Relaxed surfaces of TaSi2 (P6222)

Miller indices refer to the conventional cell with roughly a = 4.8 Å, c = 6.6 Å. A slab's termination, or an adsorbate's site, needn't be the most stable one. Unless it was free, the lattice is the bulk crystal's, which may come from another functional.

A (11-21) slab (24 Si and 12 Ta atoms), relaxed in RPBE:
36
Lattice="8.1982 0 0 3.931 7.1943 0 0 0 22.5696" pbc="T T F"
Si 10.532 7.098 7.478
Si 5.015 2.286 7.634
Ta 3.705 4.667 7.724
Si 3.488 0.21 7.776
Si 1.881 2.818 7.857
Ta 8.835 5.159 7.971
Si 6.283 4.445 8.14
Si 4.807 6.918 8.101
Ta 7.626 2.115 8.365
Si 3.775 2.987 9.738
Ta 5.159 0.653 9.818
Si 10.483 5.494 9.879
Ta 1.95 1.114 10.036
Si 7.354 5.884 10.079
Si 8.732 3.63 10.176
Si 6.268 2.988 10.468
Ta 4.814 5.31 10.461
Si 7.666 0.501 10.557
Si 9.1 6.214 12.013
Si 3.657 1.439 12.101
Ta 2.316 3.829 12.109
Si 5.843 6.779 12.393
Si 8.793 1.875 12.49
Ta 7.371 4.33 12.534
Si 3.368 6.136 12.691
Ta 6.237 1.293 12.751
Si 4.853 3.627 12.831
Ta 7.703 7.023 14.205
Si 2.371 2.125 14.429
Si 9.107 4.606 14.469
Ta 0.521 0.228 14.598
Si 5.91 5.207 14.713
Si 7.427 2.547 14.793
Ta 3.413 4.493 14.845
Si 4.874 2.202 14.936
Si 10.135 6.863 15.092

A (11-21) slab with H added as an adsorbate (1 H, 24 Si and 12 Ta atoms), relaxed in RPBE with the first 18 atoms held:
37
Lattice="8.1982 0 0 3.931 7.1943 0 0 0 22.5696" pbc="T T F"
Si 10.532 7.098 6.228
Si 5.015 2.286 6.384
Si 3.488 0.21 6.526
Ta 3.705 4.667 6.474
Si 1.881 2.818 6.607
Ta 8.835 5.159 6.721
Si 6.283 4.445 6.89
Si 4.807 6.918 6.851
Ta 7.626 2.115 7.115
Si 3.775 2.987 8.488
Ta 5.159 0.653 8.568
Si 10.483 5.494 8.629
Ta 1.95 1.114 8.786
Si 7.354 5.884 8.829
Si 8.732 3.63 8.926
Si 6.268 2.988 9.218
Ta 4.814 5.31 9.211
Si 7.666 0.501 9.307
Ta 2.317 3.818 10.82
Si 9.111 6.206 10.764
Si 3.656 1.438 10.855
Si 5.837 6.778 11.147
Si 8.796 1.876 11.247
Ta 7.365 4.335 11.285
Ta 6.234 1.292 11.488
Si 3.36 6.129 11.458
Si 4.835 3.63 11.606
Ta 7.715 7.022 12.949
Si 2.387 2.136 13.165
Si 9.143 4.606 13.176
Ta 0.532 0.238 13.351
Si 5.913 5.201 13.449
Si 7.428 2.558 13.522
Si 4.89 2.188 13.689
Ta 3.424 4.475 13.759
Si 10.143 6.898 13.841
H 3.042 3.962 15.449

A (11-21) slab with H added as an adsorbate (1 H, 24 Si and 12 Ta atoms), relaxed in RPBE with the first 18 atoms held:
37
Lattice="8.1982 0 0 3.931 7.1943 0 0 0 22.5696" pbc="T T F"
Si 10.532 7.098 6.228
Si 5.015 2.286 6.384
Si 3.488 0.21 6.526
Ta 3.705 4.667 6.474
Si 1.881 2.818 6.607
Ta 8.835 5.159 6.721
Si 6.283 4.445 6.89
Si 4.807 6.918 6.851
Ta 7.626 2.115 7.115
Si 3.775 2.987 8.488
Ta 5.159 0.653 8.568
Si 10.483 5.494 8.629
Ta 1.95 1.114 8.786
Si 7.354 5.884 8.829
Si 8.732 3.63 8.926
Si 6.268 2.988 9.218
Ta 4.814 5.31 9.211
Si 7.666 0.501 9.307
Si 3.675 1.434 10.831
Si 9.104 6.219 10.767
Ta 2.306 3.814 10.884
Si 5.855 6.776 11.145
Si 8.795 1.86 11.214
Ta 7.352 4.338 11.253
Ta 6.25 1.299 11.511
Si 3.373 6.133 11.458
Si 4.847 3.632 11.584
Ta 7.722 7.046 12.961
Si 2.409 2.095 13.16
Si 9.074 4.707 13.171
Ta 0.532 0.25 13.343
Si 7.489 2.6 13.512
Si 5.919 5.241 13.463
Ta 3.418 4.46 13.62
Si 4.931 2.217 13.695
Si 10.154 6.911 13.871
H 2.379 3.217 14.585

A (11-21) slab with H added as an adsorbate (1 H, 24 Si and 12 Ta atoms), relaxed in RPBE with the first 18 atoms held:
37
Lattice="8.1982 0 0 3.931 7.1943 0 0 0 22.5696" pbc="T T F"
Si 10.532 7.098 6.228
Si 5.015 2.286 6.384
Si 3.488 0.21 6.526
Ta 3.705 4.667 6.474
Si 1.881 2.818 6.607
Ta 8.835 5.159 6.721
Si 6.283 4.445 6.89
Si 4.807 6.918 6.851
Ta 7.626 2.115 7.115
Si 3.775 2.987 8.488
Ta 5.159 0.653 8.568
Si 10.483 5.494 8.629
Ta 1.95 1.114 8.786
Si 7.354 5.884 8.829
Si 8.732 3.63 8.926
Si 6.268 2.988 9.218
Ta 4.814 5.31 9.211
Si 7.666 0.501 9.307
Si 3.663 1.439 10.846
Ta 2.316 3.823 10.842
Si 9.097 6.208 10.762
Si 8.786 1.873 11.233
Si 5.858 6.772 11.154
Ta 7.369 4.324 11.295
Si 3.382 6.136 11.433
Ta 6.227 1.285 11.542
Si 4.849 3.658 11.52
Ta 7.74 7.053 12.973
Si 2.352 2.151 13.123
Si 9.115 4.551 13.22
Ta 0.543 0.247 13.355
Si 5.927 5.243 13.485
Si 7.425 2.535 13.575
Ta 3.434 4.49 13.568
Si 4.869 2.289 13.676
Si 10.213 6.719 13.717
H 4.428 0.917 14.578
